Relaxed surfaces of TePb8 (R-3m)

Miller indices refer to the conventional cell with roughly a = 3.5 Å, c = 75.8 Å. A slab's termination, or an adsorbate's site, needn't be the most stable one. Unless it was free, the lattice is the bulk crystal's, which may come from another functional.

A (0001) slab (16 Pb and 2 Te atoms), relaxed in r2SCAN:
18
Lattice="3.5761 0 0 0 6.1941 0 0 0 39.7251" pbc="T T F"
Te 0 0.365 7.565
Pb 1.788 5.219 9.686
Pb 0 2.22 9.951
Pb 0 0.103 12.634
Pb 1.788 3.13 12.988
Pb 1.788 1.032 15.589
Pb 0 4.244 15.606
Pb 0 2.074 18.403
Pb 1.788 5.141 18.453
Pb 1.788 3.118 21.272
Pb 0 6.184 21.322
Pb 1.788 1.032 24.136
Pb 0 4.014 24.119
Pb 1.788 5.129 26.737
Pb 0 1.962 27.091
Pb 0 6.039 29.774
Pb 1.788 3.04 30.039
Te 0 1.699 32.16

A (0001) slab (8 Pb and 1 Te atoms), relaxed in r2SCAN with the first 5 atoms held:
9
Lattice="3.5761 0 0 -1.7881 3.097 0 0 0 36.8128" pbc="T T F"
Pb 0 2.065 12.9
Pb 0 0 15.742
Pb 1.788 1.032 18.634
Pb 0 2.065 21.432
Pb 0 0 24.344
Pb 0 0 7.313
Pb 1.788 1.032 9.989
Te 0 2.065 27.132
Pb 1.788 1.032 29.49
